Relaxed point defects in SrBa2In2Se6 (C2/m)

Each is one defect in a periodic cell, named by the atoms that it adds and removes. Nearby atoms may have rearranged, and its site needn't be the most stable one. Unless it was free, the lattice is the bulk crystal's, which may come from another functional.

One Se vacancy (Ba10In10Se29Sr5, charge +2), relaxed in r2SCAN+rVV10:
54
Lattice="-0.0309 0 11.1187 7.3221 -10.8497 0.1233 7.3221 10.8497 0.1233" pbc="T T T"
Sr 0.039 -0.001 0.002
Sr 7.367 -6.477 0.149
Sr 7.366 6.477 0.15
Se 5.585 0 1.437
Se 5.755 -4.29 1.635
Se 5.755 4.289 1.635
Se 13.064 -2.202 1.701
Se 13.063 2.2 1.701
Se 1.524 0 2.708
Se 8.901 -2.082 2.834
Se 8.902 2.082 2.834
Se 8.86 -6.479 2.858
Se 8.86 6.479 2.858
In 7.402 0 3.288
Ba 4.012 -2.18 3.403
Ba 11.455 -0.002 3.398
Ba 4.012 2.178 3.404
Ba 11.374 -4.352 3.507
Ba 11.374 4.351 3.507
In 7.476 -8.671 3.692
In 7.48 -4.318 3.72
In 7.48 4.317 3.721
In 7.474 8.671 3.692
Se 5.482 -4.313 5.4
Se 5.885 -0.001 5.366
Se 5.482 4.312 5.401
Se 12.786 -2.15 5.501
Se 12.787 2.147 5.499
Se 1.79 -2.192 5.859
Se 1.79 2.192 5.86
Se 9.102 -4.138 5.996
Se 9.103 4.138 5.995
In 7.151 -8.656 7.694
In 7.11 -4.265 7.684
In 7.111 4.263 7.684
In 7.15 8.654 7.693
Ba 3.21 -4.377 7.833
In 6.821 -0.001 7.815
Ba 3.209 4.376 7.834
Ba 3.135 0 7.877
Ba 10.749 -2.27 8.057
Ba 10.75 2.27 8.057
Se 5.807 -6.463 8.577
Se 5.807 6.461 8.576
Se 5.604 -2.184 8.657
Se 13.103 -0.001 8.689
Se 5.603 2.182 8.656
Se 8.857 -0.001 9.363
Se 1.579 -2.198 9.65
Se 1.579 2.197 9.651
Se 8.904 -4.288 9.755
Se 8.904 4.288 9.756
Sr 7.315 -2.186 11.229
Sr 7.315 2.185 11.228

One Se vacancy (Ba10In10Se29Sr5, charge -2), relaxed in r2SCAN+rVV10:
54
Lattice="-0.0309 0 11.1187 7.3221 -10.8497 0.1233 7.3221 10.8497 0.1233" pbc="T T T"
Se 5.725 -4.32 1.547
Se 5.727 4.323 1.548
Se 13.077 -2.165 1.616
Se 5.711 0.002 1.559
Se 13.076 2.17 1.617
Se 1.453 0.002 2.708
Se 8.787 -6.502 2.837
Se 8.82 -2.167 2.793
Se 8.821 2.172 2.794
Se 8.788 6.508 2.838
Ba 11.319 0.001 3.289
Ba 11.327 -4.338 3.39
Ba 3.95 -2.166 3.352
Ba 3.95 2.168 3.351
Ba 11.327 4.343 3.392
In 7.435 -4.33 3.683
In 7.456 0.002 3.672
In 7.437 4.336 3.684
In 7.429 -8.684 3.784
In 7.426 8.687 3.784
Se 5.429 -4.325 5.317
Se 12.608 -2.128 5.339
Se 5.469 0.002 5.325
Se 12.61 2.13 5.339
Se 5.43 4.327 5.317
Se 1.686 -2.185 5.945
Se 1.691 2.192 5.945
Se 9.115 -4.312 5.995
Se 9.176 0.003 5.983
Se 9.118 4.317 5.997
In 7.148 -4.321 7.689
In 7.221 0.002 7.657
In 7.15 4.325 7.691
Ba 3.247 -4.291 7.876
Ba 3.241 0.002 7.866
Ba 3.247 4.296 7.874
In 7.004 -9.022 7.951
Ba 10.72 -2.226 7.958
Ba 10.722 2.23 7.96
In 6.999 9.026 7.953
Se 5.826 -2.104 8.512
Se 5.827 2.107 8.513
Se 5.778 -6.349 8.572
Se 5.778 6.352 8.574
Se 8.98 -4.303 9.78
Se 9.059 0.002 9.771
Se 8.982 4.306 9.783
Se 1.87 -2.175 9.877
Se 1.875 2.181 9.879
Sr 0.081 0.003 11.042
Sr 7.359 -6.519 11.186
Sr 7.32 -2.155 11.201
Sr 7.322 2.159 11.202
Sr 7.36 6.523 11.187

One Ba vacancy (Ba9In10Se30Sr5, charge -2), relaxed in r2SCAN+rVV10:
54
Lattice="-0.0309 0 11.1187 7.3221 -10.8497 0.1233 7.3221 10.8497 0.1233" pbc="T T T"
Se 5.692 -4.316 1.578
Se 5.717 -0.001 1.57
Se 5.69 4.314 1.578
Se 13.053 -2.166 1.758
Se 13.052 2.165 1.759
Se 1.525 0 2.651
Se 8.844 -6.479 2.776
Se 8.854 -2.163 2.803
Se 8.853 2.162 2.802
Se 8.844 6.477 2.774
Ba 4.008 -2.148 3.389
Ba 4.008 2.145 3.389
Ba 11.343 -4.345 3.494
Ba 11.351 -0.001 3.528
Ba 11.343 4.343 3.494
In 7.479 -4.333 3.678
In 7.459 0 3.699
In 7.478 4.333 3.677
In 7.491 8.669 3.749
In 7.491 -8.671 3.751
Se 5.487 -4.345 5.333
Se 5.487 4.34 5.333
Se 5.493 -0.002 5.356
Se 12.759 -2.179 5.507
Se 12.758 2.177 5.508
Se 1.759 -2.104 5.828
Se 1.759 2.103 5.83
Se 9.13 -4.387 6.013
Se 9.145 0 6.017
Se 9.131 4.387 6.009
In 7.062 -0.002 7.633
In 7.184 -8.719 7.716
In 7.168 -4.331 7.725
In 7.169 4.328 7.722
In 7.183 8.718 7.713
Ba 3.268 -4.175 7.845
Ba 3.268 4.173 7.846
Ba 10.584 -2.192 7.991
Ba 10.583 2.192 7.99
Se 5.75 -6.481 8.52
Se 5.813 -2.199 8.527
Se 5.811 2.196 8.525
Se 5.75 6.477 8.518
Se 13.043 -0.001 8.694
Se 1.539 -2.199 9.662
Se 1.541 2.197 9.663
Se 8.976 -4.38 9.804
Se 8.899 -0.001 9.757
Se 8.974 4.379 9.804
Sr 0.024 0 11.077
Sr 7.261 -6.508 11.216
Sr 7.301 -2.172 11.214
Sr 7.3 2.17 11.213
Sr 7.259 6.506 11.214

One Ba vacancy (Ba9In10Se30Sr5, charge -1, atomic moments summing to 0.6 μB), relaxed in r2SCAN+rVV10:
54
Lattice="-0.0309 0 11.1187 7.3221 -10.8497 0.1233 7.3221 10.8497 0.1233" pbc="T T T"
Se 5.719 -4.337 1.577
Se 5.745 -0.001 1.567
Se 5.718 4.334 1.578
Se 13.013 -2.16 1.727
Se 13.013 2.158 1.727
Se 1.531 0 2.608
Se 8.835 -6.538 2.823
Se 8.845 -2.184 2.838
Se 8.845 2.184 2.837
Se 8.836 6.537 2.824
Ba 4.046 -2.146 3.364
Ba 4.046 2.142 3.364
Ba 11.339 -4.357 3.49
Ba 11.319 -0.002 3.52
Ba 11.339 4.355 3.49
In 7.459 -8.722 3.684
In 7.469 -4.352 3.696
In 7.449 -0.001 3.716
In 7.47 4.351 3.696
In 7.459 8.72 3.684
Se 5.478 -4.349 5.346
Se 5.479 4.346 5.346
Se 5.476 -0.002 5.372
Se 12.787 -2.182 5.497
Se 12.786 2.178 5.497
Se 1.764 -2.004 5.832
Se 1.766 2.004 5.831
Se 9.132 -4.456 6.016
Se 9.139 0.001 6.015
Se 9.133 4.456 6.015
In 7.068 0 7.644
In 7.137 -8.722 7.707
In 7.182 -4.353 7.74
In 7.183 4.35 7.74
In 7.136 8.72 7.708
Ba 3.301 -4.152 7.865
Ba 3.301 4.151 7.864
Ba 10.558 -2.211 7.983
Ba 10.557 2.211 7.984
Se 5.749 -6.493 8.531
Se 5.845 -2.21 8.537
Se 5.843 2.208 8.537
Se 5.75 6.49 8.532
Se 13.005 -0.001 8.67
Se 1.533 -2.15 9.623
Se 1.533 2.148 9.622
Se 8.99 -4.413 9.816
Se 8.918 -0.001 9.757
Se 8.99 4.411 9.817
Sr 7.276 -6.528 11.225
Sr 7.336 -2.179 11.225
Sr 7.336 2.177 11.224
Sr 7.277 6.526 11.226
Sr 14.602 -0.001 11.308

One Sr vacancy (Ba10In10Se30Sr4, charge -2), relaxed in r2SCAN+rVV10:
54
Lattice="-0.0309 0 11.1187 7.3221 -10.8497 0.1233 7.3221 10.8497 0.1233" pbc="T T T"
Se 5.71 -4.337 1.579
Se 5.72 0.003 1.577
Se 5.71 4.339 1.58
Se 12.985 -2.207 1.754
Se 12.984 2.212 1.753
Se 1.479 0.002 2.521
Se 8.852 -6.482 2.805
Se 8.857 -2.149 2.802
Se 8.856 2.155 2.803
Se 8.855 6.486 2.806
Ba 3.966 -2.138 3.336
Ba 3.965 2.142 3.336
Ba 11.366 -4.338 3.529
Ba 11.415 0.002 3.464
Ba 11.366 4.341 3.529
In 7.446 -8.746 3.617
In 7.447 8.75 3.617
In 7.478 -4.33 3.66
In 7.477 0.002 3.689
In 7.477 4.336 3.662
Se 5.498 -4.284 5.355
Se 5.477 0.002 5.355
Se 5.496 4.287 5.357
Se 12.827 -2.168 5.534
Se 12.825 2.17 5.533
Se 1.787 -2.166 5.823
Se 1.787 2.172 5.823
Se 9.116 -4.283 6.002
Se 9.135 0.003 6.003
Se 9.117 4.289 6
In 7.169 -8.745 7.74
In 7.137 -4.332 7.696
In 7.136 0.003 7.67
In 7.138 4.334 7.696
In 7.167 8.749 7.739
Ba 3.246 -4.338 7.827
Ba 3.244 4.342 7.828
Ba 3.199 0.004 7.892
Ba 10.647 -2.139 8.02
Ba 10.646 2.145 8.02
Se 5.758 -6.484 8.549
Se 5.758 6.484 8.549
Se 5.758 -2.151 8.554
Se 5.757 2.155 8.554
Se 13.134 0.002 8.834
Se 1.63 -2.204 9.602
Se 1.631 2.21 9.604
Se 8.904 -4.335 9.777
Se 8.897 0.001 9.78
Se 8.905 4.341 9.778
Sr 7.291 -6.62 11.236
Sr 7.292 -2.183 11.238
Sr 7.293 2.188 11.237
Sr 7.292 6.624 11.237

One Sr vacancy (Ba10In10Se30Sr4, charge -1, atomic moments summing to 0.6 μB), relaxed in r2SCAN+rVV10:
54
Lattice="-0.0309 0 11.1187 7.3221 -10.8497 0.1233 7.3221 10.8497 0.1233" pbc="T T T"
Se 5.713 -4.348 1.572
Se 5.72 0.002 1.576
Se 5.713 4.351 1.573
Se 13.018 -2.183 1.778
Se 13.017 2.187 1.777
Se 1.477 0.003 2.579
Se 8.861 -6.497 2.809
Se 8.852 -2.161 2.81
Se 8.852 2.166 2.81
Se 8.861 6.502 2.81
Ba 4.011 -2.152 3.342
Ba 4.011 2.156 3.342
Ba 11.356 -4.351 3.522
Ba 11.386 0.002 3.47
Ba 11.356 4.355 3.523
In 7.456 -8.712 3.647
In 7.457 8.718 3.648
In 7.47 -4.339 3.658
In 7.474 0.002 3.688
In 7.471 4.345 3.659
Se 5.498 -4.308 5.361
Se 5.48 0.002 5.36
Se 5.497 4.312 5.362
Se 12.815 -2.141 5.534
Se 12.815 2.144 5.533
Se 1.799 -2.14 5.822
Se 1.799 2.144 5.822
Se 9.116 -4.308 5.996
Se 9.133 0.002 5.996
Se 9.116 4.313 5.995
In 7.158 -8.714 7.708
In 7.142 -4.34 7.698
In 7.139 0.002 7.669
In 7.142 4.343 7.698
In 7.158 8.717 7.708
Ba 3.259 -4.349 7.833
Ba 3.259 4.353 7.834
Ba 3.227 0.002 7.888
Ba 10.602 -2.151 8.014
Ba 10.603 2.155 8.014
Se 5.753 -6.498 8.547
Se 5.762 -2.161 8.548
Se 5.761 2.164 8.548
Se 5.754 6.501 8.548
Se 13.136 0.001 8.776
Se 1.596 -2.184 9.579
Se 1.595 2.187 9.58
Se 8.901 -4.348 9.783
Se 8.894 0.002 9.781
Se 8.901 4.352 9.783
Sr 7.291 -6.606 11.238
Sr 7.291 -2.183 11.238
Sr 7.292 2.187 11.238
Sr 7.292 6.61 11.239

One In vacancy (Ba10In9Se30Sr5, charge -3), loosely relaxed in r2SCAN+rVV10:
54
Lattice="-0.0309 0 11.1187 7.3221 -10.8497 0.1233 7.3221 10.8497 0.1233" pbc="T T T"
Se 5.723 -4.359 1.567
Se 5.785 0 1.593
Se 5.722 4.358 1.566
Se 13.05 -2.187 1.693
Se 13.05 2.187 1.694
Se 1.523 0.001 2.631
Se 8.851 -6.523 2.806
Se 8.794 -2.237 2.814
Se 8.795 2.239 2.813
Se 8.851 6.523 2.805
Ba 4.053 -2.153 3.312
Ba 4.054 2.152 3.312
Ba 11.254 0 3.388
Ba 11.314 -4.324 3.475
Ba 11.314 4.324 3.475
In 7.491 -8.684 3.692
In 7.43 -4.356 3.695
In 7.429 4.358 3.694
In 7.491 8.685 3.69
In 7.514 0.001 3.896
Se 5.402 -4.383 5.333
Se 5.354 -0.001 5.277
Se 5.402 4.382 5.332
Se 12.804 -2.144 5.438
Se 12.803 2.143 5.439
Se 1.832 -2.097 5.874
Se 9.257 0 5.902
Se 1.835 2.097 5.874
Se 9.026 -4.369 6.016
Se 9.028 4.37 6.014
In 7.148 -8.724 7.645
In 7.147 8.722 7.646
In 7.063 -4.344 7.745
In 7.064 4.343 7.743
Ba 3.237 -4.354 7.861
Ba 3.597 0 7.931
Ba 3.236 4.353 7.861
Ba 10.428 -2.061 7.982
Ba 10.427 2.062 7.982
Se 5.75 -6.609 8.528
Se 5.749 6.607 8.528
Se 13.078 0 8.63
Se 5.651 -2.425 8.717
Se 5.651 2.425 8.716
Se 1.59 -2.139 9.635
Se 1.591 2.139 9.635
Se 8.948 -4.369 9.804
Se 8.946 4.369 9.803
Se 9.382 0 10.239
Sr 7.299 -6.509 11.211
Sr 7.385 -2.092 11.18
Sr 7.385 2.092 11.18
Sr 7.298 6.508 11.211
Sr 14.58 0 11.317

One In vacancy (Ba10In9Se30Sr5, charge -2, atomic moments summing to 0.6 μB), relaxed in r2SCAN+rVV10:
54
Lattice="-0.0309 0 11.1187 7.3221 -10.8497 0.1233 7.3221 10.8497 0.1233" pbc="T T T"
Se 5.719 -4.359 1.585
Se 5.761 0 1.592
Se 5.719 4.357 1.585
Se 13.038 -2.173 1.706
Se 13.038 2.173 1.706
Se 1.529 0 2.645
Se 8.847 -6.521 2.809
Se 8.825 -2.188 2.798
Se 8.824 2.188 2.799
Se 8.847 6.522 2.809
Ba 4.059 -2.153 3.359
Ba 4.059 2.152 3.359
Ba 11.317 -4.331 3.479
Ba 11.315 -0.001 3.493
Ba 11.317 4.33 3.48
In 7.494 -8.687 3.691
In 7.446 -4.344 3.695
In 7.446 4.345 3.696
In 7.494 8.688 3.69
In 7.504 -0.001 3.82
Se 5.426 -4.389 5.339
Se 5.436 -0.001 5.326
Se 5.426 4.387 5.339
Se 12.815 -2.168 5.461
Se 12.814 2.166 5.461
Se 1.827 -2.105 5.882
Se 1.829 2.107 5.881
Se 9.045 -4.362 5.999
Se 9.169 0.001 5.984
Se 9.046 4.364 6
In 7.155 -8.713 7.67
In 7.081 -4.32 7.737
In 7.082 4.319 7.737
In 7.154 8.713 7.672
Ba 3.244 -4.351 7.871
Ba 10.508 -2.149 7.938
Ba 3.553 0.001 7.919
Ba 10.507 2.151 7.938
Ba 3.243 4.351 7.871
Se 5.771 -6.58 8.537
Se 5.771 6.578 8.537
Se 13.064 0 8.645
Se 5.656 -2.387 8.674
Se 5.655 2.387 8.674
Se 1.593 -2.142 9.644
Se 1.593 2.141 9.644
Se 8.942 -4.355 9.803
Se 8.943 4.356 9.804
Se 9.128 0 9.927
Sr 7.302 -6.512 11.22
Sr 7.294 -2.149 11.181
Sr 7.294 2.149 11.181
Sr 7.302 6.511 11.22
Sr 14.596 0 11.328

One interstitial Se atom (Ba10In10Se31Sr5, charge -2), relaxed in r2SCAN+rVV10:
56
Lattice="-0.0309 0 11.1187 7.3221 -10.8497 0.1233 7.3221 10.8497 0.1233" pbc="T T T"
Sr 7.308 -6.526 0.127
Sr 7.312 6.477 0.135
Sr 7.653 -2.138 0.213
Se 11.028 -1.18 0.218
Se 5.763 -4.315 1.58
Se 5.766 -0.043 1.596
Se 5.655 4.336 1.573
Se 12.992 2.213 1.695
Se 13.08 -2.254 1.85
Se 1.543 0.083 2.524
Se 9.01 6.269 2.672
Se 8.839 -6.487 2.819
Se 8.821 2.138 2.793
Se 8.783 -2.249 3.015
Ba 3.975 -2.202 3.286
Ba 4.009 2.145 3.325
Ba 11.31 -0.056 3.389
Ba 11.391 4.318 3.496
In 7.509 -8.712 3.589
Ba 11.323 -4.351 3.58
In 7.513 4.323 3.635
In 7.474 -0.017 3.742
In 7.521 8.582 3.738
In 7.422 -4.38 3.761
Se 5.52 4.293 5.325
Se 5.404 -4.311 5.392
Se 5.411 -0.042 5.363
Se 12.866 2.165 5.416
Se 12.706 -2.176 5.579
Se 1.845 -2.199 5.871
Se 1.879 2.148 5.857
Se 9.107 0.01 5.966
Se 9.129 4.346 6.02
Se 9.079 -4.375 6.081
In 7.182 -8.652 7.607
In 7.039 0.021 7.611
In 7.076 8.664 7.583
In 7.12 4.311 7.679
In 7.096 -4.332 7.751
Ba 3.252 -4.347 7.915
Ba 3.231 -0.012 7.917
Ba 10.605 2.165 7.933
Ba 3.244 4.323 7.879
Ba 10.596 -2.137 8.144
Se 13.146 0.074 8.513
Se 5.75 -6.534 8.551
Se 5.657 2.239 8.579
Se 5.771 6.466 8.561
Se 5.757 -2.209 8.697
Se 1.468 -2.164 9.623
Se 8.76 0.097 9.608
Se 1.525 2.133 9.663
Se 8.899 -4.417 9.785
Se 8.899 4.311 9.779
Sr 7.248 2.181 11.233
Sr 14.303 -0.046 11.301

One interstitial Se atom (Ba10In10Se31Sr5, charge -1, atomic moments summing to 0.6 μB), relaxed in r2SCAN+rVV10:
56
Lattice="-0.0309 0 11.1187 7.3221 -10.8497 0.1233 7.3221 10.8497 0.1233" pbc="T T T"
Sr 7.311 -6.526 0.123
Sr 7.312 2.174 0.132
Sr 7.614 -2.153 0.211
Se 11.018 -1.133 0.198
Se 5.753 -4.322 1.577
Se 5.765 -0.037 1.594
Se 5.671 4.324 1.58
Se 12.992 2.211 1.705
Se 13.054 -2.284 1.807
Se 1.482 -0.002 2.55
Se 8.835 -6.515 2.812
Se 8.816 2.166 2.824
Se 8.879 6.439 2.762
Se 8.779 -2.244 3.007
Ba 4.023 -2.193 3.306
Ba 3.998 2.131 3.324
Ba 11.304 -0.042 3.4
Ba 11.339 4.351 3.476
In 7.475 -8.708 3.612
Ba 11.308 -4.379 3.554
In 7.469 -0.014 3.738
In 7.47 4.336 3.67
In 7.531 8.654 3.745
In 7.426 -4.392 3.754
Se 5.482 4.27 5.344
Se 5.417 -4.321 5.391
Se 5.429 -0.032 5.372
Se 12.822 2.2 5.415
Se 12.788 -2.199 5.498
Se 1.854 2.123 5.844
Se 1.839 -2.178 5.86
Se 9.113 -0.001 5.992
Se 9.117 4.373 6.014
Se 9.097 -4.397 6.069
In 7.167 -8.653 7.604
In 7.063 -0.007 7.625
In 7.118 8.66 7.619
In 7.115 -4.343 7.742
In 7.123 4.307 7.681
Ba 3.269 -4.338 7.911
Ba 3.245 -0.012 7.925
Ba 10.608 2.177 7.937
Ba 3.255 4.298 7.885
Ba 10.612 -2.16 8.097
Se 13.141 0.047 8.473
Se 5.775 6.473 8.535
Se 5.756 -6.53 8.553
Se 5.716 2.192 8.585
Se 5.787 -2.191 8.681
Se 1.495 -2.167 9.637
Se 8.841 0.084 9.668
Se 1.515 2.12 9.659
Se 8.912 -4.411 9.779
Se 8.911 4.322 9.778
Sr 7.272 6.47 11.227
Sr 14.292 -0.048 11.273

One interstitial Ba atom (Ba11In10Se30Sr5, charge +2), loosely relaxed in r2SCAN+rVV10:
56
Lattice="-0.0309 0 11.1187 7.3221 -10.8497 0.1233 7.3221 10.8497 0.1233" pbc="T T T"
Se 5.647 -4.37 1.458
Se 5.65 0.034 1.459
Se 5.734 4.366 1.534
Se 13.054 2.144 1.654
Se 5.891 8.68 1.651
Se 8.912 -2.166 2.535
Se 8.872 -6.521 2.648
Se 1.55 -0.004 2.659
Se 8.872 2.179 2.65
Se 8.872 6.517 2.784
Ba 4.017 -2.167 3.277
Ba 4.016 2.197 3.296
Ba 11.337 4.309 3.418
In 7.461 -4.376 3.463
Ba 11.393 -4.391 3.487
In 7.458 0.04 3.47
Ba 11.399 0.052 3.487
In 7.492 -8.668 3.626
In 7.493 4.329 3.628
In 7.641 8.681 3.778
Se 5.484 -4.347 5.186
Se 5.479 0.008 5.191
Se 5.506 4.364 5.342
Se 12.857 -2.172 5.392
Se 12.828 2.146 5.466
Se 9.059 -4.497 5.786
Se 9.064 0.158 5.786
Se 1.796 2.187 5.785
Se 1.805 -2.169 5.901
Se 9.117 4.327 5.912
Ba 10.428 -2.169 7.345
In 7.059 -4.368 7.442
In 7.061 0.026 7.442
In 7.12 -8.681 7.593
In 7.119 4.339 7.596
In 7.111 8.679 7.704
Ba 3.268 -4.358 7.769
Ba 3.266 0.02 7.768
Ba 3.269 4.335 7.787
Ba 10.592 2.174 7.91
Se 5.755 -2.17 8.305
Se 5.765 -6.488 8.454
Se 5.766 2.146 8.456
Se 5.639 6.604 8.596
Se 12.962 -0.094 8.718
Se 1.557 2.181 9.524
Se 8.852 -4.273 9.595
Se 1.625 -2.168 9.594
Se 8.854 -0.065 9.594
Se 8.879 4.327 9.648
Ba 10.942 -2.169 10.825
Sr 7.266 -6.517 11.133
Sr 6.994 -2.168 11.062
Sr 0.102 0.035 11.066
Sr 7.268 2.177 11.135
Sr 7.425 6.477 11.19

One interstitial Sr atom (Ba10In10Se30Sr6, charge +2), loosely relaxed in r2SCAN+rVV10:
56
Lattice="-0.0309 0 11.1187 7.3221 -10.8497 0.1233 7.3221 10.8497 0.1233" pbc="T T T"
Se 5.421 4.283 1.069
Se 12.743 -2.105 1.211
Se 5.588 -4.339 1.58
Se 5.631 -0.054 1.574
Se 12.953 2.228 1.702
Se 1.392 -0.064 2.697
Se 8.71 -6.528 2.816
Se 8.712 -2.142 2.817
Se 8.71 2.241 2.824
Se 8.551 6.513 2.876
Ba 11.112 -4.337 3.112
In 7.05 4.203 3.071
In 7.056 8.826 3.088
Ba 3.837 2.114 3.171
Ba 11.166 0.058 3.306
Ba 3.934 -2.173 3.429
Ba 11.249 4.348 3.556
In 7.363 -8.678 3.702
In 7.348 -4.335 3.679
In 7.361 0.006 3.701
Se 5.34 4.319 4.975
Se 12.665 -2.158 5.111
Se 5.419 -4.337 5.401
Se 5.405 0.083 5.364
Se 12.729 2.095 5.49
Sr 7.278 6.498 5.656
Se 1.843 2.103 5.817
Se 9.148 -4.338 5.91
Se 9.165 0.079 5.943
Se 1.886 -2.148 6.186
Se 9.219 4.318 6.325
In 7.212 -8.677 7.608
In 7.225 -4.336 7.639
In 7.212 0.005 7.61
Ba 3.328 4.347 7.755
Ba 10.644 -2.171 7.881
Ba 3.402 0.063 7.992
Ba 10.731 2.111 8.128
Ba 3.459 -4.334 8.17
In 7.526 4.201 8.242
In 7.514 8.83 8.225
Se 6.026 6.511 8.442
Se 5.861 -6.53 8.496
Se 5.859 -2.141 8.495
Se 5.866 2.239 8.49
Se 13.179 -0.062 8.62
Se 1.621 2.232 9.609
Se 8.989 -4.34 9.734
Se 8.945 -0.058 9.736
Se 1.84 -2.104 10.092
Se 9.166 4.286 10.234
Sr 7.275 -10.68 11.215
Sr 7.27 -6.461 11.216
Sr 7.271 -2.217 11.215
Sr 7.277 1.998 11.215
Sr 7.28 6.523 11.217

One interstitial In atom (Ba10In11Se30Sr5, charge +3), loosely relaxed in r2SCAN+rVV10:
56
Lattice="-0.0309 0 11.1187 7.3221 -10.8497 0.1233 7.3221 10.8497 0.1233" pbc="T T T"
Sr 7.416 -6.482 0.172
Sr 7.415 2.146 0.174
In 10.368 -2.168 0.413
Se 12.684 -2.165 1.418
Se 5.625 -4.373 1.459
Se 5.627 0.033 1.462
Se 5.723 4.281 1.611
Se 13.046 2.232 1.735
Se 1.32 -0.077 2.708
Se 8.859 -2.166 2.772
Se 8.635 6.593 2.833
Se 8.836 -6.481 2.872
Se 8.835 2.145 2.874
Ba 3.906 -2.172 3.139
Ba 3.921 2.162 3.275
Ba 11.241 4.352 3.397
In 7.386 -4.382 3.52
In 7.387 0.046 3.524
Ba 11.402 -4.428 3.562
Ba 11.403 0.096 3.564
In 7.426 4.311 3.749
In 7.428 -8.648 3.752
In 7.685 8.685 4.111
Se 5.377 -4.271 5.153
Se 5.373 -0.07 5.153
Se 12.785 -2.165 5.407
Se 5.456 4.185 5.419
Se 12.778 2.329 5.542
Se 1.847 2.142 5.877
Se 9.14 -4.37 6.037
Se 9.138 0.034 6.036
Se 9.169 4.378 5.999
Se 1.942 -2.164 6.055
In 6.93 0.008 7.25
In 6.933 -4.342 7.251
In 7.192 -8.654 7.655
In 7.194 4.318 7.656
Ba 10.62 -2.169 7.837
In 7.254 8.685 7.839
Ba 3.31 4.347 7.933
Ba 3.291 -4.369 7.998
Ba 3.288 0.037 8.001
Ba 10.63 2.171 8.052
Se 5.907 -2.168 8.382
Se 5.822 6.52 8.461
Se 5.946 -6.372 8.569
Se 13.139 -0.005 8.588
Se 5.945 2.036 8.572
Se 1.593 2.201 9.676
Se 1.631 -2.167 9.821
Se 8.914 4.315 9.8
Se 9.323 -4.179 10.234
Se 9.321 -0.157 10.235
Sr 7.016 -2.172 11.149
Sr 7.218 6.458 11.2
Sr 14.542 0.058 11.323

One interstitial In atom (Ba10In11Se30Sr5, charge +1), relaxed in r2SCAN+rVV10:
56
Lattice="-0.0309 0 11.1187 7.3221 -10.8497 0.1233 7.3221 10.8497 0.1233" pbc="T T T"
Sr 7.245 -6.535 0.159
Sr 7.241 -2.141 0.157
Sr 7.298 2.165 0.168
Sr 7.495 6.512 0.225
In 11.212 -4.332 0.257
Sr 14.625 0.008 0.292
Se 5.658 -4.338 1.603
Se 5.671 0.018 1.636
Se 5.707 4.386 1.662
Se 13.031 -2.211 1.787
Se 12.994 2.156 1.759
Se 1.499 0.006 2.723
Se 8.839 -6.491 2.817
Se 8.84 -2.184 2.813
Se 8.819 2.168 2.844
Se 8.824 6.512 2.948
Ba 3.993 -2.152 3.408
Ba 3.997 2.177 3.415
Ba 11.321 -0.004 3.538
Ba 11.314 4.325 3.531
In 7.447 -8.669 3.717
In 7.441 -4.336 3.666
Ba 11.336 -4.338 3.742
In 7.449 -0.006 3.714
In 7.482 4.32 3.8
In 7.483 8.704 3.802
Se 5.44 -4.34 5.345
Se 5.464 0.01 5.406
Se 12.784 2.161 5.531
Se 5.478 4.326 5.464
Se 12.802 -2.154 5.59
Se 1.768 2.152 5.888
Se 9.076 -4.336 6.038
Se 1.771 -2.157 5.952
Se 9.092 0.023 6.009
Se 9.094 4.328 6.075
In 7.012 -4.34 7.598
In 7.105 -8.687 7.703
In 7.105 0.008 7.7
Ba 3.204 4.3 7.838
In 7.104 4.303 7.767
In 7.103 8.718 7.769
Ba 3.243 -4.34 7.894
Ba 3.248 0.011 7.908
Ba 10.526 -2.124 7.961
Ba 10.571 2.161 8.032
Se 5.738 -6.504 8.574
Se 5.737 -2.174 8.572
Se 5.716 2.166 8.624
Se 5.664 6.511 8.739
Se 13.039 0.006 8.75
Se 8.817 -4.337 9.748
Se 1.572 -2.157 9.69
Se 1.546 2.18 9.675
Se 8.865 -0.006 9.797
Se 8.891 4.328 9.814

One interstitial In atom (Ba10In11Se30Sr5, charge +2, atomic moments summing to 0.6 μB), loosely relaxed in r2SCAN+rVV10:
56
Lattice="-0.0309 0 11.1187 7.3221 -10.8497 0.1233 7.3221 10.8497 0.1233" pbc="T T T"
Sr 7.404 -6.484 0.172
Sr 7.405 2.148 0.176
In 10.376 -2.169 0.42
Se 5.602 -4.376 1.443
Se 12.712 -2.165 1.413
Se 5.604 0.038 1.445
Se 5.698 4.294 1.583
Se 13.022 2.22 1.706
Se 8.837 -2.167 2.734
Se 1.331 -0.079 2.703
Se 8.648 6.596 2.828
Se 8.816 -6.523 2.862
Se 8.817 2.186 2.864
Ba 3.927 -2.169 3.163
Ba 3.925 2.167 3.279
Ba 11.244 4.346 3.4
In 7.386 -4.385 3.52
Ba 11.37 -4.43 3.547
In 7.387 0.051 3.523
Ba 11.372 0.097 3.548
In 7.422 -8.665 3.732
In 7.423 4.328 3.729
In 7.676 8.685 4.089
Se 5.36 -4.289 5.174
Se 5.359 -0.051 5.176
Se 12.771 -2.165 5.389
Se 5.448 4.202 5.4
Se 12.768 2.312 5.524
Se 1.867 2.133 5.896
Se 1.937 -2.165 6.049
Se 9.187 4.387 6.02
Se 9.168 -4.385 6.066
Se 9.169 0.051 6.066
In 6.946 -4.342 7.26
In 6.947 0.009 7.26
In 7.199 -8.655 7.659
In 7.199 4.317 7.661
Ba 10.623 -2.166 7.841
In 7.245 8.683 7.834
Ba 3.32 4.337 7.939
Ba 3.295 -4.368 8.002
Ba 3.292 0.036 8.002
Ba 10.641 2.179 8.059
Se 5.92 -2.167 8.395
Se 5.829 6.514 8.476
Se 5.951 -6.382 8.572
Se 13.149 0 8.602
Se 5.95 2.044 8.576
Se 1.602 2.202 9.695
Se 1.632 -2.167 9.823
Se 8.924 4.312 9.819
Se 9.318 -4.18 10.223
Se 9.318 -0.157 10.224
Sr 7.022 -2.169 11.163
Sr 7.228 6.455 11.203
Sr 14.553 0.06 11.327
